Relaxed crystal structures

Cs2TaI6 (Fm-3m), relaxed in r2SCAN+rVV10:
{"group": "Fm-3m", "cell": {"a": 11.474}, "sites": [["Cs", "8c", 0.25, 0.25, 0.25], ["Ta", "4a", 0, 0, 0], ["I", "24e", 0.2436, 0, 0]]}
